Relaxed structures: Fm-3m Ba2MgWO6(110) on F-43m SiGe(110)

1 cell of Ba2MgWO6(110) on 2 of SiGe(110), with [1-10] along [001]; the film is strained by −3.1% and −3.1% in the plane and +2.1% along its normal. The learned potential PET-MAD placed the film on the substrate, for up to three pairs of terminations. DFT then relaxed up to 6 Å on each side of the interface, with the rest of the substrate held and the rest of the film rigid, and the same atoms of each slab alone.

The strained slab of Fm-3m Ba2MgWO6(110) alone (14 Ba, 7 Mg, 42 O and 7 W atoms), relaxed in r2SCAN+rVV10:
70
Lattice="0 5.5305 0 -7.8213 0 0 0 0 33.6" pbc="T T F"
O -4.964 0.674 6.725
O -4.964 3.412 6.725
W -4.964 4.809 7.833
O -6.95 4.809 7.967
O -2.978 4.808 7.967
Ba -6.813 2.043 8.052
Ba -3.115 2.043 8.052
Mg -1.054 4.809 8.362
O -4.964 0.617 9.412
O -4.964 3.47 9.412
O -1.055 0.743 9.576
O -1.053 3.345 9.576
Mg -4.964 2.044 10.924
Ba -6.826 4.809 10.923
Ba -3.103 4.809 10.924
O -6.977 2.043 10.975
O -2.952 2.044 10.976
W -1.054 2.044 11.009
O -1.052 0.694 12.339
O -1.054 3.393 12.339
O -4.96 0.618 12.505
O -4.971 3.472 12.503
Ba -6.938 2.043 13.887
Ba -2.992 2.046 13.887
O -6.864 4.798 13.886
W -4.965 4.81 13.886
O -3.065 4.819 13.884
Mg -1.054 4.81 13.886
O -4.955 0.614 15.27
O -4.973 3.472 15.268
O -1.06 0.707 15.418
O -1.05 3.383 15.419
Mg -4.964 2.045 16.8
O -2.953 2.033 16.801
W -1.054 2.044 16.8
O -6.975 2.054 16.798
Ba -6.903 4.811 16.802
Ba -3.027 4.808 16.801
O -1.062 0.707 18.182
O -1.045 3.379 18.184
O -4.96 0.618 18.334
O -4.971 3.472 18.332
Ba -6.938 2.043 19.715
Ba -2.992 2.046 19.716
O -6.864 4.798 19.715
W -4.965 4.81 19.714
O -3.065 4.819 19.712
Mg -1.054 4.81 19.715
O -4.955 0.614 21.098
O -4.973 3.472 21.097
O -1.06 0.707 21.246
O -1.05 3.383 21.248
O -6.977 2.038 22.623
O -2.951 2.047 22.624
W -1.053 2.045 22.593
Mg -4.963 2.044 22.671
Ba -6.831 4.81 22.667
Ba -3.095 4.809 22.666
O -1.057 0.741 24.02
O -1.051 3.343 24.023
O -4.963 0.615 24.185
O -4.965 3.472 24.183
Mg -1.051 4.809 25.247
Ba -6.8 2.043 25.543
Ba -3.124 2.042 25.543
O -6.947 4.809 25.635
O -2.977 4.805 25.627
W -4.962 4.808 25.754
O -4.962 0.676 26.863
O -4.965 3.404 26.859
